Relaxed structures: P21/m V2O5(001) on F-43m BN(110)

2 cells of V2O5(001) on 5 of BN(110), with [010] along [001]; the film is strained by +2.1% and +1.7% in the plane and −1.2% along its normal. The learned potential PET-MAD placed the film on the substrate, for up to three pairs of terminations. DFT then relaxed up to 6 Å on each side of the interface, with the rest of the substrate held and the rest of the film rigid, and the same atoms of each slab alone.

The strained slab of P21/m V2O5(001) alone (60 O and 24 V atoms), relaxed in r2SCAN+rVV10:
84
Lattice="0 3.6106 0 -12.7653 0 0 0 0 34.56" pbc="T T F"
O -8.332 0.743 6.944
O -1.949 0.742 6.944
O -12.468 0.75 8.3
O -6.085 0.751 8.3
V -7.919 0.745 8.445
V -1.536 0.744 8.445
O -7.973 2.552 9.031
O -1.59 2.551 9.031
O -9.906 0.749 9.131
O -3.523 0.747 9.132
V -11.428 0.749 9.697
V -5.045 0.746 9.696
O -11.737 2.557 10.124
O -5.354 2.557 10.124
O -7.315 0.744 10.631
O -0.933 0.743 10.631
V -7.633 2.538 11.056
V -1.251 2.537 11.056
O -9.159 2.543 11.609
O -2.776 2.543 11.609
O -11.083 0.756 11.723
O -4.7 0.756 11.723
V -11.14 2.582 12.306
V -4.757 2.582 12.306
O -6.583 2.548 12.451
O -0.2 2.547 12.451
O -8.367 0.639 13.819
O -1.984 0.639 13.819
O -10.754 2.621 13.819
O -4.371 2.621 13.819
O -12.551 0.738 15.202
O -6.168 0.738 15.202
V -7.985 0.699 15.348
V -1.602 0.699 15.348
O -8.043 2.541 15.944
O -1.66 2.541 15.944
O -9.979 0.808 16.011
O -3.596 0.808 16.011
V -11.485 0.699 16.604
V -5.102 0.699 16.604
O -11.787 2.528 17.026
O -5.405 2.528 17.026
O -7.362 0.733 17.523
O -0.979 0.733 17.523
V -7.669 2.564 17.947
V -1.286 2.564 17.947
O -9.172 2.448 18.543
O -2.789 2.448 18.543
O -11.11 0.718 18.609
O -4.727 0.718 18.609
V -11.173 2.56 19.205
V -4.791 2.56 19.205
O -6.606 2.524 19.351
O -0.223 2.524 19.351
O -8.405 0.639 20.733
O -2.022 0.639 20.733
O -10.791 2.621 20.733
O -4.409 2.621 20.733
O -12.589 0.738 22.116
O -6.206 0.738 22.116
V -8.009 0.686 22.247
V -1.627 0.686 22.247
O -8.085 2.522 22.842
O -1.702 2.522 22.842
O -10.004 0.734 22.954
O -3.621 0.734 22.954
V -11.52 0.727 23.513
V -5.137 0.727 23.513
O -11.835 2.536 23.906
O -5.452 2.536 23.906
O -7.449 0.725 24.452
O -1.066 0.725 24.452
V -7.758 2.524 24.858
V -1.376 2.524 24.858
O -9.267 2.531 25.442
O -2.885 2.531 25.442
O -11.196 0.729 25.519
O -4.814 0.729 25.519
V -11.266 2.531 26.118
V -4.884 2.531 26.118
O -6.699 2.534 26.254
O -0.317 2.534 26.254
O -10.863 2.534 27.621
O -4.48 2.534 27.621
